Relaxed structures from a DFT study of atomic H adsorbed on Ru(0001) precovered with 9.8 F per nm²

They can include metastable forms and reference structures, such as a clean host or a free molecule. Learned potentials proposed many of the starting structures, and made any amorphous part.

A slab (F10HRu64), relaxed in rev-vdW-DF2 with the first 32 atoms held:
75
Lattice="10.8425 0 0 -5.4212 9.3898 0 0 0 22.5" pbc="T T F"
Ru 0 1.565 6
Ru 2.711 1.565 6
Ru 5.421 1.565 6
Ru 8.132 1.565 6
Ru -1.355 3.912 6
Ru 1.355 3.912 6
Ru 4.066 3.912 6
Ru 6.777 3.912 6
Ru -2.711 6.26 6
Ru 0 6.26 6
Ru 2.711 6.26 6
Ru 5.421 6.26 6
Ru -4.066 8.607 6
Ru -1.355 8.607 6
Ru 1.355 8.607 6
Ru 4.066 8.607 6
Ru 1.355 0.783 8.138
Ru 4.066 0.783 8.138
Ru 6.777 0.783 8.138
Ru 9.487 0.783 8.138
Ru 0 3.13 8.138
Ru 2.711 3.13 8.138
Ru 5.421 3.13 8.138
Ru 8.132 3.13 8.138
Ru -1.355 5.477 8.138
Ru 1.355 5.477 8.138
Ru 4.066 5.477 8.138
Ru 6.777 5.477 8.138
Ru -2.711 7.825 8.138
Ru 0 7.825 8.138
Ru 2.711 7.825 8.138
Ru 5.421 7.825 8.138
Ru -0.001 1.561 10.313
Ru 2.712 1.571 10.27
Ru 5.428 1.564 10.308
Ru 8.134 1.568 10.264
Ru -1.351 3.914 10.278
Ru 1.362 3.91 10.269
Ru 4.062 3.905 10.253
Ru 6.781 3.909 10.268
Ru -2.711 6.256 10.308
Ru 0.002 6.263 10.271
Ru 2.717 6.259 10.297
Ru 5.424 6.259 10.263
Ru -4.061 8.609 10.277
Ru -1.346 8.604 10.268
Ru 1.351 8.6 10.254
Ru 4.069 8.605 10.265
Ru 6.845 0.735 12.329
Ru 4.013 0.761 12.332
Ru 9.433 0.756 12.328
Ru 2.716 3.148 12.33
Ru 8.125 3.126 12.329
Ru 0.005 3.183 12.33
Ru 5.406 3.193 12.33
Ru 4.098 5.447 12.3
Ru -1.297 5.451 12.349
Ru 1.338 5.471 12.303
Ru 6.734 5.456 12.326
Ru 0.014 7.826 12.329
Ru 2.699 7.848 12.301
Ru 5.406 7.813 12.323
Ru -2.704 7.86 12.329
Ru 1.424 0.753 12.354
H 5.437 1.537 13.262
F 0.034 1.534 13.829
F -2.684 6.259 13.848
F 2.764 0.069 13.967
F 5.316 4.675 13.955
F 0.076 4.752 13.95
F 2.645 9.332 13.956
F 8.155 3.145 14.238
F 2.677 3.166 14.24
F 0.003 7.802 14.239
F 5.404 7.818 14.232

A slab (F10HRu64), relaxed in rev-vdW-DF2 with the first 32 atoms held:
75
Lattice="10.8425 0 0 -5.4212 9.3898 0 0 0 22.5" pbc="T T F"
Ru 0 1.565 6
Ru 2.711 1.565 6
Ru 5.421 1.565 6
Ru 8.132 1.565 6
Ru -1.355 3.912 6
Ru 1.355 3.912 6
Ru 4.066 3.912 6
Ru 6.777 3.912 6
Ru -2.711 6.26 6
Ru 0 6.26 6
Ru 2.711 6.26 6
Ru 5.421 6.26 6
Ru -4.066 8.607 6
Ru -1.355 8.607 6
Ru 1.355 8.607 6
Ru 4.066 8.607 6
Ru 1.355 0.783 8.138
Ru 4.066 0.783 8.138
Ru 6.777 0.783 8.138
Ru 9.487 0.783 8.138
Ru 0 3.13 8.138
Ru 2.711 3.13 8.138
Ru 5.421 3.13 8.138
Ru 8.132 3.13 8.138
Ru -1.355 5.477 8.138
Ru 1.355 5.477 8.138
Ru 4.066 5.477 8.138
Ru 6.777 5.477 8.138
Ru -2.711 7.825 8.138
Ru 0 7.825 8.138
Ru 2.711 7.825 8.138
Ru 5.421 7.825 8.138
Ru -1.344 8.612 10.25
Ru 0.002 1.554 10.314
Ru 2.707 1.564 10.267
Ru 5.425 1.56 10.304
Ru 8.131 1.569 10.264
Ru -1.358 3.903 10.272
Ru 1.35 3.913 10.28
Ru 4.066 3.91 10.263
Ru 6.786 3.904 10.252
Ru -2.71 6.258 10.289
Ru 0.012 6.262 10.259
Ru 2.713 6.257 10.31
Ru 5.424 6.261 10.268
Ru -4.065 8.609 10.29
Ru 1.357 8.605 10.268
Ru 4.063 8.605 10.282
Ru 6.838 0.731 12.339
Ru 3.997 0.768 12.334
Ru 9.43 0.767 12.335
Ru 2.717 3.144 12.322
Ru 8.116 3.138 12.328
Ru -0.015 3.17 12.333
Ru 5.427 3.191 12.321
Ru 4.122 5.445 12.335
Ru 6.753 5.448 12.296
Ru -1.323 5.457 12.285
Ru 1.312 5.473 12.338
Ru -2.673 7.81 12.298
Ru -0.063 7.815 12.315
Ru 2.678 7.847 12.338
Ru 5.434 7.813 12.333
Ru 1.448 0.751 12.378
H 5.452 1.53 13.264
F 0.003 1.511 13.828
F -0.019 4.701 13.947
F 2.75 6.265 13.865
F 8.041 0.047 13.979
F 2.765 0.384 14.014
F 5.515 4.677 13.951
F -1.167 7.404 14.009
F 2.694 3.234 14.225
F 8.134 3.154 14.239
F 5.426 7.812 14.24

A slab (F10HRu64), relaxed in rev-vdW-DF2 with the first 32 atoms held:
75
Lattice="10.8425 0 0 -5.4212 9.3898 0 0 0 22.5" pbc="T T F"
Ru 0 1.565 6
Ru 2.711 1.565 6
Ru 5.421 1.565 6
Ru 8.132 1.565 6
Ru -1.355 3.912 6
Ru 1.355 3.912 6
Ru 4.066 3.912 6
Ru 6.777 3.912 6
Ru -2.711 6.26 6
Ru 0 6.26 6
Ru 2.711 6.26 6
Ru 5.421 6.26 6
Ru -4.066 8.607 6
Ru -1.355 8.607 6
Ru 1.355 8.607 6
Ru 4.066 8.607 6
Ru 1.355 0.783 8.138
Ru 4.066 0.783 8.138
Ru 6.777 0.783 8.138
Ru 9.487 0.783 8.138
Ru 0 3.13 8.138
Ru 2.711 3.13 8.138
Ru 5.421 3.13 8.138
Ru 8.132 3.13 8.138
Ru -1.355 5.477 8.138
Ru 1.355 5.477 8.138
Ru 4.066 5.477 8.138
Ru 6.777 5.477 8.138
Ru -2.711 7.825 8.138
Ru 0 7.825 8.138
Ru 2.711 7.825 8.138
Ru 5.421 7.825 8.138
Ru -0.002 1.566 10.262
Ru 2.713 1.557 10.29
Ru 5.428 1.566 10.269
Ru 8.132 1.558 10.286
Ru -1.349 3.916 10.286
Ru 1.361 3.908 10.267
Ru 4.067 3.908 10.266
Ru 6.777 3.912 10.285
Ru -2.708 6.253 10.269
Ru 0 6.26 10.27
Ru 2.714 6.258 10.295
Ru 5.426 6.262 10.266
Ru -4.057 8.609 10.29
Ru -1.356 8.608 10.29
Ru 1.356 8.607 10.27
Ru 4.073 8.605 10.267
Ru 1.345 0.789 12.345
Ru 4.073 0.779 12.337
Ru 6.78 0.759 12.347
Ru 9.502 0.77 12.323
Ru 0.018 3.123 12.322
Ru 2.711 3.142 12.333
Ru 5.406 3.139 12.329
Ru 8.138 3.126 12.334
Ru -1.332 5.486 12.347
Ru 1.335 5.465 12.301
Ru 4.099 5.459 12.302
Ru 6.76 5.486 12.329
Ru -2.704 7.821 12.338
Ru 0.014 7.817 12.337
Ru 2.712 7.849 12.301
Ru 5.411 7.819 12.333
H 2.698 0.007 13.393
F 0.07 1.524 13.935
F 5.397 1.524 13.913
F 5.34 4.741 13.93
F 0.054 4.752 13.926
F -2.685 6.301 13.912
F 2.691 9.316 13.925
F 8.134 3.129 14.235
F 2.71 3.208 14.241
F 0.066 7.786 14.244
F 5.354 7.784 14.241
